Relaxed crystal structures

Cu2HfS3 (P31c), relaxed in r2SCAN:
{"group": "P31c", "cell": {"a": 6.424, "c": 12.034}, "sites": [["Hf", "2a", 0, 0, 0.25], ["Hf", "2b", "1/3", "2/3", 0.2497], ["S", "6c", 0.3313, -0.0026, 0.129], ["S", "6c", 0.6662, 0.9842, 0.3699], ["Cu", "6c", 0.6727, 0.0043, 0.5588], ["Cu", "2b", "2/3", "1/3", 0.3705]]}

BiCu3S3 (P212121), relaxed in r2SCAN:
{"group": "P2_12_12_1", "cell": {"a": 7.618, "b": 10.376, "c": 6.805}, "sites": [["Bi", "4a", 0.3114, 0.2395, 0.3618], ["S", "4a", 0.1762, 0.0667, 0.5914], ["S", "4a", 0.1905, 0.4295, 0.5715], ["S", "4a", 0.056, 0.2422, 0.1013], ["Cu", "4a", 0.2088, 0.1016, 0.9154], ["Cu", "4a", 0.3476, 0.4079, 0.8498], ["Cu", "4a", 0.0523, 0.4525, 1.0313]]}

KCu3S2 (R-3m), relaxed in r2SCAN:
{"group": "R-3m", "cell": {"a": 3.917, "c": 26.023}, "sites": [["K", "3a", 0, 0, 0], ["Cu", "3b", 0, 0, 0.5], ["Cu", "6c", 0, 0, 0.2322], ["S", "6c", 0, 0, 0.418]]}

NaCu5S3 (P6322), relaxed in r2SCAN:
{"group": "P6_322", "cell": {"a": 6.861, "c": 7.101}, "sites": [["Na", "2b", 0, 0, 0.25], ["S", "6g", 0.3242, 0, 0], ["Cu", "4f", "1/3", "2/3", 0.0501], ["Cu", "6h", 0.5324, 0.0648, 0.25]]}

Cu5SeS3 (R3m), relaxed in r2SCAN:
{"group": "R3m", "cell": {"a": 7.556, "c": 9.246}, "sites": [["Cu", "3a", 0, 0, 0.995], ["Cu", "3a", 0, 0, 0.5173], ["Cu", "9b", 0.8291, 0.1709, 0.1592], ["Se", "3a", 0, 0, 0.2579], ["S", "9b", 0.8324, 0.1676, 0.9112]]}

Cu17Te3S10 (C2), relaxed in r2SCAN:
{"group": "C2", "cell": {"a": 12.235, "b": 5.429, "c": 15.839, "beta": 94.95}, "sites": [["Te", "2a", 0, 0, 0], ["Te", "4c", 0.2142, -0.0408, 0.3062], ["S", "4c", 0.8, 0.4629, 0.0764], ["S", "4c", 0.6094, -0.0346, 0.1535], ["S", "4c", 0.4127, 0.4649, 0.2338], ["S", "4c", 0.0372, 0.461, 0.3906], ["S", "4c", 0.8475, -0.0301, 0.4648], ["Cu", "4c", 0.1608, 0.6881, 0.0403], ["Cu", "4c", 0.9505, 0.247, 0.1328], ["Cu", "4c", 0.7609, 0.7295, 0.1815], ["Cu", "4c", 0.5565, 0.163, 0.2683], ["Cu", "4c", 0.3888, 0.7207, 0.3554], ["Cu", "4c", 0.1925, 0.2458, 0.4331], ["Cu", "2b", 0, 0.7271, 0.5], ["Cu", "4c", 0.9517, 0.7158, 0.1195], ["Cu", "4c", 0.3861, 0.2188, 0.3526]]}

Cu5TeS3 (Pnma), relaxed in r2SCAN:
{"group": "Pnma", "cell": {"a": 13.251, "b": 7.47, "c": 6.451}, "sites": [["Cu", "4c", 0.0738, 0.25, 0.653], ["Te", "4c", 0.0843, 0.25, 0.2603], ["S", "8d", 0.1619, 0.0064, 0.7646], ["S", "4c", 0.4067, 0.25, 0.7649], ["Cu", "8d", 0.1804, 0.9849, 0.1194], ["Cu", "4c", 0.4126, 0.25, 0.4042], ["Cu", "4c", 0.3148, 0.25, 0.0659]]}

Cu5FeS4 (R3m), relaxed in r2SCAN:
{"group": "R3m", "cell": {"a": 7.714, "c": 18.645}, "sites": [["Fe", "3a", 0, 0, 0.878], ["Fe", "3a", 0, 0, 0.3984], ["Cu", "3a", 0, 0, 0.1318], ["Cu", "9b", 0.1617, 0.8383, 0.9739], ["Cu", "9b", 0.7776, 0.2224, 0.0677], ["Cu", "9b", 0.5044, 0.4956, 0.8843], ["S", "3a", 0, 0, 0.0078], ["S", "3a", 0, 0, 0.518], ["S", "9b", 0.8353, 0.1647, 0.1809], ["S", "9b", 0.1591, 0.8409, 0.3468]]}
